Relaxed structures: In0.8125Ga0.1875As/In0.8125Al0.1875P on InP(001)

Each layer is strained to the substrate's lattice, and an alloy is one quasirandom cell.

A superlattice of the two layers (Al5As24Ga5In38P24), relaxed in r2SCAN:
96
Lattice="8.3226 0 0 0 8.3226 0 0 0 35.5262" pbc="T T T"
Ga 4.211 4.21 0.768
In 8.28 4.204 0.774
In 4.205 8.285 0.781
In 8.268 8.274 0.772
As 2.183 4.194 2.161
As 6.146 4.257 2.309
As 2.082 8.305 2.279
As 6.226 8.215 2.428
In 2.124 2.126 3.774
In 6.209 2.111 3.827
In 2.111 6.208 3.82
Ga 6.198 6.197 3.838
As 8.225 6.223 5.244
As 0.019 2.086 5.317
As 4.152 2.175 5.432
As 4.246 6.146 5.361
Ga 4.177 4.174 6.858
In 8.314 4.174 6.862
In 4.172 8.305 6.869
In 8.308 8.298 6.862
As 2.183 4.175 8.314
As 6.145 4.16 8.334
As 2.088 8.316 8.434
As 6.232 0.001 8.455
In 2.123 2.123 9.969
In 6.206 2.121 9.972
In 2.122 6.205 9.966
In 6.203 6.202 9.969
As 8.317 2.088 11.503
As 0.002 6.23 11.483
As 4.176 2.182 11.622
As 4.161 6.144 11.603
Ga 4.175 4.176 13.078
In 8.307 4.171 13.071
In 4.174 8.313 13.076
In 8.299 8.307 13.075
As 2.177 4.151 14.507
As 2.085 0.018 14.619
As 6.146 4.244 14.576
As 6.225 8.225 14.691
In 6.205 2.108 16.118
In 2.114 6.21 16.112
Ga 6.196 6.199 16.097
In 2.127 2.121 16.163
As 8.215 6.227 17.508
As 4.259 6.137 17.629
As 8.305 2.081 17.657
As 4.192 2.185 17.778
Al 4.203 4.207 19.171
In 8.279 4.205 19.153
In 4.201 8.277 19.155
In 8.272 8.268 19.165
P 2.181 4.194 20.451
P 6.14 4.276 20.594
P 2.088 8.301 20.568
P 6.222 8.21 20.71
In 2.12 2.121 21.961
In 6.205 2.115 22.005
In 2.117 6.209 22.011
Al 6.206 6.208 22.027
P 8.224 6.228 23.326
P 0.012 2.089 23.392
P 4.26 6.138 23.445
P 4.151 2.184 23.511
Al 4.176 4.174 24.837
In 8.31 4.175 24.835
In 4.173 8.307 24.841
In 8.308 8.304 24.836
P 2.185 4.173 26.181
P 6.137 4.159 26.204
P 6.231 0.003 26.323
P 2.089 8.317 26.299
In 2.12 2.122 27.732
In 6.206 2.119 27.738
In 2.118 6.207 27.726
In 6.203 6.204 27.732
P 0.002 6.233 29.14
P 8.316 2.09 29.165
P 4.172 2.186 29.283
P 4.158 6.138 29.259
Al 4.173 4.177 30.627
In 8.306 4.174 30.624
In 4.173 8.311 30.628
In 8.303 8.309 30.629
P 2.183 4.153 31.952
P 6.137 4.261 32.018
P 2.088 0.014 32.071
P 6.225 8.225 32.138
Al 6.208 6.205 33.437
In 2.121 2.123 33.502
In 6.209 2.119 33.452
In 2.115 6.207 33.459
P 8.21 6.225 34.752
P 8.301 2.088 34.894
P 4.275 6.148 34.866
P 4.194 2.185 35.008
